Relaxed structures from a DFT study of an O vacancy near the interface of amorphous HfO2 on amorphous InGa3Zn2O8

They can include metastable forms and reference structures, such as a clean host or a free molecule. Learned potentials proposed many of the starting structures, and made any amorphous part.

A reaction's end (Ga30H2Hf40In10O159Zn20, charge +2), relaxed in r2SCAN:
261
Lattice="11 0 0 0 11 0 0 0 25.96" pbc="T T T"
Ga 0.867 4.822 0.218
O 0.631 1.312 0.376
Ga 1.816 9.339 0.558
O 4.527 5.717 0.726
O 4.281 10.973 0.652
O 0.549 8.026 0.813
O 3.459 8.444 0.909
Zn 4.769 1.871 0.997
O 10.273 5.811 0.957
In 9.728 2.428 1.09
O 7.696 9.953 1.319
Zn 7.28 0.841 1.718
O 1.837 5.495 1.693
O 7.179 5.853 1.712
Zn 7.083 7.959 1.788
In 9.787 9.809 1.829
O 1.033 10.35 1.938
Ga 1.399 1.283 2.129
O 6.226 2.605 2.137
Zn 5.719 4.559 2.101
Ga 4.497 9.762 2.093
O 3.154 2.012 2.174
Ga 0.509 6.766 2.28
O 9.042 7.777 2.322
O 0.588 3.03 2.366
O 9.331 0.853 2.464
Ga 8.895 5.596 2.53
In 3.466 6.756 2.464
O 8.894 3.711 2.553
Zn 2.636 3.822 2.708
O 5.228 8.066 2.855
O 5.763 0.045 2.976
O 1.708 7.853 3.16
O 4.237 4.892 3.379
O 3.341 10.155 3.48
Zn 7.559 2.844 3.628
O 10.585 5.791 3.566
Zn 4.05 0.997 3.702
Ga 1.503 9.659 3.735
Ga 0.158 4.059 3.873
O 10.295 9.64 3.992
O 1.163 0.756 4.06
O 8.165 6.051 4.283
In 10.071 0.79 4.498
In 9.049 7.948 4.483
Ga 6.733 10.642 4.465
O 1.889 4.243 4.573
Ga 5.436 7.879 4.709
O 7.089 8.88 4.694
O 8 0.978 4.922
O 3.454 6.888 4.874
O 10.227 2.956 5.018
O 6.605 3.55 5.096
O 3.679 1.989 5.244
Ga 3.451 5.042 5.161
Ga 7.195 5.191 5.534
O 1.611 9.326 5.598
O 5.871 6.43 5.713
O 5.848 0.239 5.97
In 1.889 1.3 5.995
Zn 5.054 2.909 6.146
Ga 2.735 8.016 6.113
O 4.549 8.692 6.341
O 9.708 7.913 6.458
O 10.796 0.339 6.553
Ga 7.422 1.126 6.745
Zn 10.989 9.332 6.653
Ga 10.41 3.402 6.783
O 4.06 4.525 6.844
Ga 4.698 10.39 7.094
O 1.028 2.68 7.311
O 7.899 5.199 7.269
O 10.49 5.15 7.278
O 3.007 0.073 7.386
Zn 5.623 7.227 7.406
O 6.277 2.331 7.569
O 9.055 2.319 7.555
Ga 9.091 6.616 7.601
O 2.004 7.418 7.695
O 8.271 10.766 7.765
Ga 9.892 0.631 8.188
Zn 0.914 5.865 8.218
O 7.371 7.64 8.234
In 7.669 3.615 8.649
O 5.725 10.406 8.617
O 0.356 9.829 8.657
Ga 4.189 4.675 8.761
Ga 7.416 9.425 8.815
O 4.514 6.651 8.884
Ga 2.149 10.379 8.864
Zn 1.704 2.683 9.03
Zn 5.425 1.561 9.163
O 3.714 2.898 9.172
O 10.168 6.901 9.204
Ga 2.813 7.404 9.43
O 3.405 9.194 9.509
O 5.993 4.62 9.608
O 2.318 5.488 9.594
O 1.897 0.797 9.981
O 9.883 1.007 10.024
Ga 10.686 8.666 9.975
O 7.15 2.065 10.066
O 8.92 9.34 10.102
In 6.301 6.648 10.182
O 8.846 4.178 10.443
O 6.383 8.836 10.453
O 1.306 7.849 10.621
Ga 4.829 9.918 10.563
O 1.012 3.214 10.743
Ga 9.511 5.891 10.664
O 4.812 0.738 10.775
Ga 8.288 0.974 10.994
Zn 0.43 0.414 11.126
In 3.277 2.017 11.194
O 8.122 6.885 11.23
Ga 1.773 4.85 11.359
Zn 7.16 3.494 11.489
Ga 7.893 8.854 11.63
O 3.436 4.034 11.737
O 10.919 5.43 11.752
O 4.997 6.667 11.833
O 0.017 9.55 11.909
In 10.213 3.176 12.029
O 7.669 10.722 12.185
O 4.406 9.375 12.268
O 8.32 2.149 12.497
Ga 4.68 5.05 12.519
Ga 1.111 8.055 12.514
O 10.913 1.276 12.796
O 2.737 0.977 12.911
O 6.215 4.153 12.94
O 2.046 6.339 12.857
Zn 5.542 8.08 13.1
O 1.19 3.709 13.346
O 7.419 8.355 13.318
Zn 3.442 10.284 13.525
Zn 10.345 10.428 13.469
O 10.562 7.45 13.753
O 9.657 4.283 13.899
Hf 0.246 5.504 13.899
O 2.118 8.631 14.047
Hf 7.383 0.779 14.055
Hf 1.458 1.922 14.098
O 4.31 5.236 14.396
Zn 8.703 7.534 14.372
O 5.711 2.042 14.679
Hf 3.173 6.904 14.703
O 8.903 10.642 14.718
O 4.894 7.95 14.935
Hf 5.831 4.045 15.006
O 0.563 10.853 15.081
O 6.125 10.623 15.266
O 8.412 2.079 15.353
O 1.621 5.682 15.396
O 2.908 2.351 15.515
O 3.381 10.575 15.456
O 7.446 5.017 15.585
H 10.744 7.846 15.564
O 0.188 2.296 15.696
H 10.182 5.821 15.709
Hf 9.225 3.892 15.867
Hf 9.908 0.783 16.114
Hf 4.638 1.026 16.108
O 7.987 7.87 16.115
Hf 1.757 9.555 16.078
Hf 6.13 8.839 16.394
O 10.975 8.043 16.503
O 2.711 7.668 16.598
O 5.452 3.896 16.991
O 0.024 4.159 17.094
Hf 1.813 2.959 17.156
Hf 0.872 6.154 17.238
O 5.494 7.133 17.513
O 10.078 10.322 17.505
O 5.953 1.174 17.61
O 8.5 4.271 17.718
Hf 6.87 5.572 17.788
Hf 9.04 8.476 17.791
O 9.516 1.829 17.863
O 3.505 1.892 17.902
O 7.434 9.633 17.917
O 4.909 9.658 17.867
O 2.148 10.13 17.859
O 2.26 4.805 18.037
Hf 3.721 8.019 18.446
O 1.022 1.723 18.503
O 8.224 6.816 18.691
Hf 5.285 2.827 18.808
Hf 10.078 3.628 18.944
O 10.768 5.734 18.936
O 1.662 7.438 18.923
Hf 10.102 0.403 19.241
Hf 2.694 0.484 19.329
Hf 6.418 10.939 19.253
O 6.093 4.73 19.402
O 10.178 8.385 19.5
O 3.848 6.427 19.713
O 6.929 2.056 19.79
O 4.639 0.9 19.98
Hf 1.81 5.578 20.018
O 3.251 9.376 20.063
O 8.39 10.767 20.09
O 0.797 10.754 20.159
O 0.773 3.85 20.305
O 8.867 4.496 20.275
O 4.204 3.424 20.445
O 9.881 2.056 20.46
Hf 9.476 6.473 20.47
Hf 0.979 8.748 20.524
O 6.153 9.74 20.941
O 2.365 1.596 21.112
Hf 4.771 5.294 21.223
Hf 7.616 3.219 21.301
O 0.448 6.755 21.266
O 8.073 7.676 21.303
Hf 0.559 2.256 21.572
O 2.683 5.56 21.804
Hf 8.126 9.612 21.814
Hf 4.373 9.021 21.876
O 10.309 9.442 21.911
Hf 4.207 1.997 22.028
O 6.669 4.881 21.98
O 5.316 7.165 22.017
O 2.29 8.416 22.145
O 6.231 2.112 22.492
O 9.169 5.715 22.46
O 4.214 10.942 22.508
O 8.709 2.806 22.942
O 4.273 3.957 22.919
Hf 7.26 6.666 22.956
O 0.479 3.47 23.129
Hf 1.64 6.748 23.127
O 0.448 0.912 23.23
O 7.238 8.686 23.49
O 8.704 10.738 23.477
Hf 10.688 10.123 23.747
Hf 9.649 4.382 23.897
O 3.17 1.698 24.007
O 0.322 8.173 23.965
O 4.292 8.902 24.008
Hf 7.099 2.179 24.414
O 3.114 6.352 24.424
O 0.321 5.769 24.531
O 5.811 5.949 24.459
Hf 3.922 10.839 24.557
O 6.071 0.285 24.665
Hf 1.273 2.171 24.679
O 8.498 6.509 24.725
Hf 4.152 4.468 24.817
O 1.917 10.262 24.943
O 8.03 3.897 25.078
Hf 7.511 9.955 25.157
O 5.422 2.975 25.403
Hf 10.19 7.337 25.415
Hf 4.655 7.443 25.37
O 10.675 3.477 25.524
O 2.335 3.805 25.484
O 9.615 9.395 25.508
Zn 7.199 5.456 25.821
O 8.206 1.242 25.869
O 6.312 8.375 25.954

A reaction's end (Ga30H2Hf40In10O159Zn20, charge +2), relaxed in r2SCAN:
261
Lattice="11 0 0 0 11 0 0 0 25.96" pbc="T T T"
Ga 0.881 4.818 0.211
O 0.642 1.305 0.399
Ga 1.833 9.324 0.56
O 4.537 5.705 0.69
O 0.625 7.956 0.749
O 4.305 10.974 0.651
O 10.274 5.802 0.94
O 3.492 8.443 0.898
Zn 4.769 1.877 1.004
In 9.735 2.431 1.112
O 7.681 9.942 1.306
Zn 7.277 0.841 1.718
O 1.848 5.484 1.69
O 7.196 5.864 1.691
Zn 7.092 7.958 1.801
In 9.772 9.822 1.847
O 1.013 10.322 1.929
Ga 1.402 1.28 2.148
O 6.223 2.614 2.133
Zn 5.734 4.569 2.095
Ga 4.513 9.772 2.103
O 3.158 2.014 2.184
Ga 0.511 6.757 2.265
O 9.071 7.785 2.32
O 0.583 3.026 2.386
O 9.313 0.854 2.478
Ga 8.896 5.584 2.541
In 3.469 6.768 2.463
O 8.869 3.705 2.557
Zn 2.656 3.83 2.715
O 5.238 8.074 2.857
O 5.77 0.058 2.994
O 1.702 7.853 3.145
O 4.255 4.923 3.371
O 3.331 10.168 3.463
O 10.587 5.783 3.554
Zn 4.053 1.005 3.723
Zn 7.536 2.85 3.651
Ga 1.494 9.656 3.732
Ga 0.184 4.066 3.896
O 10.284 9.652 4.006
O 1.16 0.752 4.052
O 8.156 6.058 4.28
In 10.068 0.811 4.513
In 9.047 7.953 4.491
Ga 6.74 10.668 4.494
O 1.918 4.271 4.566
Ga 5.438 7.9 4.722
O 7.094 8.901 4.687
O 8.002 1.012 4.943
O 3.467 6.92 4.878
O 10.237 2.977 5.037
O 6.577 3.576 5.106
Ga 3.477 5.072 5.173
O 3.681 1.989 5.27
Ga 7.196 5.205 5.557
O 1.603 9.335 5.59
O 5.891 6.465 5.738
O 5.863 0.264 5.998
In 1.884 1.284 6.004
Ga 2.743 8.045 6.129
Zn 5.043 2.923 6.201
O 4.555 8.721 6.347
O 9.699 7.928 6.467
O 10.793 0.363 6.551
Zn 10.979 9.354 6.649
Ga 7.444 1.157 6.782
Ga 10.415 3.422 6.809
O 4.073 4.567 6.861
Ga 4.709 10.413 7.119
O 1.039 2.689 7.304
O 7.907 5.215 7.288
O 10.506 5.174 7.291
O 2.999 0.059 7.391
Zn 5.621 7.254 7.433
O 9.07 2.348 7.599
O 6.296 2.356 7.604
Ga 9.093 6.631 7.622
O 1.994 7.474 7.71
O 8.29 10.803 7.808
Ga 9.925 0.65 8.228
Zn 0.91 5.903 8.254
O 7.367 7.678 8.277
O 5.731 10.437 8.637
In 7.666 3.646 8.713
O 0.325 9.894 8.652
Ga 4.211 4.718 8.806
O 4.525 6.704 8.924
Ga 7.406 9.469 8.863
Ga 2.147 10.389 8.887
Zn 1.777 2.685 8.994
O 3.765 2.914 9.146
Zn 5.442 1.564 9.205
O 10.148 6.93 9.217
Ga 2.801 7.443 9.447
O 6.009 4.681 9.63
O 2.333 5.541 9.595
O 3.407 9.219 9.553
O 1.91 0.81 9.984
Ga 10.653 8.711 9.959
O 9.914 1.097 10.073
O 7.137 2.111 10.137
O 8.918 9.411 10.13
In 6.352 6.707 10.197
O 8.811 4.235 10.503
O 6.398 8.902 10.521
O 1.252 7.931 10.615
O 1.178 3.205 10.742
Ga 9.545 5.939 10.736
Ga 4.808 9.929 10.654
O 4.79 0.748 10.812
Ga 8.296 0.996 11.015
Zn 0.482 0.437 11.18
In 3.282 2.087 11.203
O 8.169 6.964 11.278
Ga 1.868 4.892 11.391
O 3.575 4.131 11.637
Zn 7.153 3.49 11.655
O 0 5.357 11.679
Ga 7.936 8.912 11.703
In 10.291 3.172 11.863
O 5.195 6.68 11.929
O 10.986 9.657 11.968
O 7.708 10.769 12.235
O 4.363 9.342 12.343
O 8.357 2.15 12.533
Ga 0.989 8.076 12.522
Ga 4.808 5.064 12.565
O 10.989 1.397 12.831
O 2.073 6.428 12.811
O 2.748 1.035 12.918
O 6.104 3.929 13.167
Zn 5.647 8.151 13.156
O 1.378 3.78 13.331
O 7.51 8.5 13.43
O 10.529 7.323 13.511
Zn 3.332 10.299 13.532
Zn 10.353 10.562 13.526
O 9.749 4.17 13.68
Hf 0.302 5.468 13.907
Hf 7.484 0.886 14.089
Hf 1.541 2.014 14.144
O 1.962 8.719 14.078
H 8.004 5.789 14.21
O 4.166 5.289 14.327
Zn 8.672 7.27 14.274
Hf 3.148 7.028 14.615
O 5.785 1.881 14.849
O 9.011 10.86 14.846
O 4.929 7.931 14.969
O 0.616 0.151 15.123
Hf 5.09 3.746 15.205
O 6.245 10.503 15.249
O 8.522 2.297 15.346
O 3.228 2.479 15.331
Hf 8.676 4.355 15.342
O 1.749 5.747 15.371
O 3.263 10.548 15.464
O 10.305 5.555 15.807
O 0.562 2.592 15.99
O 6.706 4.715 16.014
Hf 1.522 9.597 16.107
Hf 4.772 0.646 16.2
Hf 10.026 1.14 16.166
O 7.954 7.683 16.2
Hf 6.228 8.79 16.34
O 2.649 7.739 16.57
O 10.954 8.177 16.586
Hf 0.836 6.413 17.034
Hf 2.29 2.958 17.16
O 4.465 3.741 17.15
O 10.146 10.488 17.447
O 8.79 4.449 17.492
O 6.114 1.234 17.644
H 9.289 5.274 17.64
O 5.446 7.264 17.636
Hf 9.16 8.535 17.679
O 4.912 9.823 17.654
O 3.559 1.492 17.815
Hf 6.8 5.793 17.797
O 7.498 9.661 17.892
O 2.16 10.007 17.914
O 9.563 1.899 17.992
O 1.928 4.758 17.96
Hf 3.637 8.172 18.384
O 1.181 1.92 18.59
O 10.759 5.675 18.739
O 8.289 6.829 18.666
Hf 5.275 2.758 18.814
O 1.633 7.508 18.934
Hf 10.3 3.547 18.977
O 6.09 4.678 19.206
Hf 10.094 0.367 19.279
Hf 6.498 10.961 19.252
Hf 2.703 0.441 19.355
O 10.144 8.439 19.473
O 3.78 6.398 19.596
O 6.979 2.06 19.848
Hf 1.787 5.636 19.906
O 4.688 0.917 19.987
O 8.912 4.409 20.102
O 3.349 9.414 20.062
O 8.405 10.778 20.135
O 0.806 10.763 20.157
O 4.186 3.41 20.405
O 0.767 3.915 20.404
Hf 9.472 6.412 20.395
O 9.963 2.039 20.502
Hf 0.926 8.752 20.526
O 6.188 9.714 20.925
O 2.415 1.558 21.155
Hf 4.698 5.3 21.156
O 0.402 6.745 21.195
Hf 7.691 3.219 21.311
O 8.126 7.624 21.293
Hf 0.628 2.247 21.61
O 2.661 5.567 21.73
O 6.635 4.871 21.833
Hf 8.137 9.562 21.82
Hf 4.409 9.02 21.872
O 10.324 9.443 21.9
Hf 4.252 1.993 22.033
O 5.31 7.141 21.956
O 2.297 8.393 22.093
O 9.118 5.548 22.346
O 6.264 2.134 22.505
O 4.263 10.939 22.515
O 4.262 3.967 22.882
Hf 7.253 6.6 22.898
O 8.738 2.764 22.976
Hf 1.655 6.723 23.09
O 0.464 0.895 23.248
O 0.517 3.45 23.167
O 7.24 8.627 23.466
O 8.714 10.687 23.481
Hf 10.702 10.107 23.754
Hf 9.656 4.371 23.91
O 0.325 8.153 23.926
O 3.195 1.689 24.015
O 4.303 8.887 23.998
Hf 7.123 2.16 24.425
O 5.833 5.926 24.418
O 3.133 6.342 24.375
O 0.336 5.754 24.504
O 8.56 6.431 24.625
Hf 3.94 10.828 24.56
O 6.094 0.255 24.661
Hf 1.294 2.157 24.704
Hf 4.166 4.448 24.796
O 1.931 10.252 24.945
O 8.034 3.885 25.086
Hf 7.517 9.917 25.149
O 5.428 2.958 25.386
Hf 10.21 7.322 25.399
Hf 4.67 7.423 25.358
O 10.687 3.465 25.538
O 2.353 3.8 25.484
O 9.63 9.365 25.514
Zn 7.225 5.473 25.799
O 8.227 1.226 25.878
O 6.351 8.317 25.931

A reaction's end (Ga30H2Hf40In10O159Zn20, charge +2), relaxed in r2SCAN:
261
Lattice="11 0 0 0 11 0 0 0 25.96" pbc="T T T"
O 6.268 8.409 0.001
Ga 0.86 4.82 0.202
O 0.63 1.324 0.391
Ga 1.807 9.354 0.557
O 4.52 5.72 0.736
O 4.294 10.981 0.657
O 10.275 5.818 0.944
O 0.483 8.092 0.851
O 3.44 8.449 0.914
Zn 4.786 1.877 0.991
In 9.744 2.434 1.093
O 7.711 9.965 1.292
Zn 7.295 0.848 1.698
O 1.835 5.518 1.668
O 7.183 5.853 1.695
Zn 7.085 7.968 1.764
In 9.802 9.803 1.807
O 1.062 10.375 1.944
Ga 1.419 1.3 2.13
O 6.235 2.614 2.137
Zn 5.722 4.566 2.081
Ga 4.508 9.768 2.091
O 3.172 2.03 2.172
Ga 0.516 6.78 2.27
O 9.024 7.78 2.318
O 0.608 3.052 2.363
O 9.342 0.852 2.457
Ga 8.896 5.611 2.521
In 3.472 6.764 2.465
O 8.909 3.724 2.55
Zn 2.643 3.843 2.699
O 5.242 8.075 2.846
O 5.784 0.052 2.974
O 1.719 7.856 3.163
O 4.251 4.901 3.377
O 3.36 10.164 3.486
Zn 7.566 2.861 3.618
O 10.589 5.811 3.557
Zn 4.077 1.011 3.69
Ga 1.516 9.666 3.722
Ga 0.169 4.081 3.868
O 10.316 9.643 3.977
O 1.174 0.772 4.052
O 8.169 6.06 4.274
In 10.087 0.799 4.484
In 9.065 7.955 4.47
Ga 6.757 10.654 4.462
O 1.901 4.281 4.566
Ga 5.462 7.885 4.698
O 7.109 8.891 4.697
O 8.028 0.985 4.924
O 3.485 6.908 4.87
O 10.249 2.971 5.014
O 6.629 3.552 5.105
O 3.698 1.991 5.24
Ga 3.474 5.056 5.155
Ga 7.212 5.2 5.532
O 1.631 9.357 5.593
O 5.891 6.442 5.717
O 5.883 0.258 5.973
In 1.912 1.271 5.974
Zn 5.08 2.898 6.147
Ga 2.774 8.056 6.092
O 4.585 8.716 6.336
O 9.741 7.919 6.442
O 10.816 0.345 6.551
Zn 0.004 9.348 6.649
Ga 7.458 1.139 6.746
Ga 10.451 3.416 6.776
O 4.083 4.523 6.835
Ga 4.749 10.407 7.104
O 1.065 2.669 7.287
O 7.926 5.224 7.261
O 10.526 5.162 7.278
O 3.047 0.07 7.379
Zn 5.682 7.274 7.399
O 9.09 2.343 7.55
O 6.308 2.334 7.579
Ga 9.114 6.637 7.593
O 2.054 7.463 7.685
O 8.309 10.797 7.792
Ga 9.927 0.675 8.188
Zn 0.966 5.912 8.154
O 7.415 7.678 8.245
In 7.683 3.63 8.638
O 5.762 10.426 8.634
Ga 4.262 4.695 8.735
O 0.391 9.835 8.666
Ga 7.446 9.459 8.846
Ga 2.197 10.356 8.848
Zn 1.891 2.629 8.932
O 4.572 6.686 8.873
Zn 5.473 1.566 9.205
O 3.825 2.912 9.197
O 10.204 6.931 9.185
Ga 2.872 7.424 9.412
O 2.402 5.493 9.522
O 3.454 9.206 9.548
O 6.032 4.651 9.601
O 1.968 0.781 9.955
O 9.945 1.086 10.035
Ga 10.714 8.667 9.979
O 7.18 2.094 10.101
O 8.944 9.383 10.13
In 6.338 6.67 10.186
O 8.897 4.195 10.349
O 6.419 8.855 10.492
Ga 9.561 5.895 10.628
O 1.353 7.806 10.595
Ga 4.858 9.928 10.635
O 1.236 3.187 10.67
O 4.843 0.746 10.821
Ga 8.33 1.014 11.027
Zn 0.52 0.294 11.071
In 3.293 2.013 11.242
Ga 1.883 4.895 11.249
O 8.171 6.874 11.21
Zn 7.255 3.547 11.539
O 10.967 5.273 11.648
In 10.392 3.013 11.682
Ga 7.944 8.845 11.658
O 3.447 4.021 11.831
O 0.038 9.527 11.84
O 5.075 6.654 11.866
O 7.671 10.777 12.214
O 4.47 9.385 12.345
O 8.516 2.278 12.447
Ga 1.124 8.033 12.486
Ga 4.728 5.045 12.559
O 10.928 1.132 12.705
O 2.126 6.291 12.793
O 2.733 0.952 12.942
O 6.244 4.117 13.009
Zn 5.635 8.076 13.138
O 7.538 8.31 13.347
O 0.806 3.541 13.379
O 10.597 7.378 13.429
Zn 10.251 10.35 13.407
Zn 3.426 10.234 13.598
Hf 0.334 5.482 13.765
Hf 7.285 0.719 14.097
Hf 1.342 1.743 14.126
O 2.094 8.599 14.053
Zn 8.768 7.215 14.331
O 4.266 5.218 14.42
O 9.549 5.189 14.572
O 5.603 1.982 14.695
Hf 3.175 6.924 14.718
O 8.861 10.634 14.702
O 4.911 7.92 14.945
O 0.522 10.866 15.046
Hf 5.713 3.976 15.083
O 8.315 2.072 15.325
O 6.089 10.565 15.256
O 1.519 5.75 15.37
O 2.804 2.336 15.492
O 3.276 10.513 15.511
O 0.062 2.295 15.7
O 7.287 4.926 15.765
Hf 9.127 3.822 15.986
Hf 9.838 0.76 16.101
Hf 4.509 0.967 16.121
O 8 7.811 16.069
Hf 1.537 9.45 16.148
Hf 6.192 8.783 16.4
H 9.666 6.263 16.516
O 2.715 7.63 16.629
O 0.022 8.014 16.638
O 5.286 3.855 17.048
O 10.975 4.228 17.05
Hf 1.755 2.986 17.137
H 9.535 6.014 17.216
Hf 0.902 6.263 17.279
O 5.5 7.11 17.527
O 10.164 10.31 17.468
O 5.884 1.14 17.583
Hf 9.137 8.417 17.711
O 9.45 1.817 17.838
O 8.478 4.223 17.812
Hf 6.821 5.544 17.843
O 7.524 9.647 17.833
O 3.423 1.833 17.876
O 4.97 9.619 17.914
O 2.118 10.082 17.871
O 2.249 4.777 18.048
O 0.944 1.791 18.512
Hf 3.734 8.017 18.466
O 8.214 6.795 18.695
Hf 5.221 2.766 18.823
Hf 10.132 3.615 18.977
O 10.809 5.708 18.986
O 1.69 7.424 18.977
Hf 10.062 0.392 19.213
Hf 6.404 10.887 19.19
Hf 2.664 0.456 19.323
O 6.109 4.644 19.462
O 10.168 8.356 19.501
O 3.876 6.406 19.707
O 6.898 2.015 19.767
O 4.608 0.883 19.954
Hf 1.822 5.543 20.034
O 3.243 9.384 20.07
O 8.371 10.744 20.067
O 0.754 10.759 20.152
O 8.919 4.48 20.325
O 9.875 2.031 20.439
O 0.787 3.824 20.361
O 4.145 3.414 20.453
Hf 9.473 6.475 20.491
Hf 0.959 8.743 20.533
O 6.131 9.718 20.895
O 2.357 1.54 21.119
Hf 4.771 5.281 21.239
Hf 7.573 3.219 21.251
O 0.443 6.748 21.29
O 8.057 7.669 21.313
Hf 0.551 2.185 21.563
O 2.693 5.575 21.818
Hf 8.092 9.609 21.792
Hf 4.371 9.02 21.879
O 10.292 9.416 21.91
Hf 4.193 1.988 22.032
O 6.67 4.887 21.996
O 5.294 7.157 22.021
O 2.282 8.427 22.144
O 6.215 2.119 22.476
O 9.159 5.752 22.522
O 4.241 10.94 22.517
O 8.704 2.779 22.879
O 4.268 3.95 22.926
Hf 7.237 6.682 22.978
O 0.5 3.423 23.116
Hf 1.637 6.759 23.13
O 0.438 0.891 23.241
O 7.14 8.725 23.449
O 8.683 10.728 23.455
Hf 10.663 10.11 23.739
Hf 9.688 4.316 23.821
O 3.176 1.693 24.003
O 0.347 8.185 23.99
O 4.258 8.898 24.013
Hf 7.101 2.201 24.393
O 3.094 6.344 24.444
O 0.299 5.763 24.51
O 5.788 5.956 24.467
Hf 3.934 10.838 24.563
O 6.08 0.307 24.674
Hf 1.282 2.149 24.684
Hf 4.146 4.471 24.82
O 8.413 6.704 24.775
O 8.032 3.96 24.979
O 1.926 10.294 24.957
Hf 7.499 9.944 25.131
O 5.435 2.991 25.404
Hf 10.181 7.332 25.408
Hf 4.632 7.445 25.376
O 10.669 3.473 25.506
O 2.329 3.795 25.483
O 9.606 9.414 25.484
Zn 7.221 5.482 25.801
O 8.215 1.308 25.863
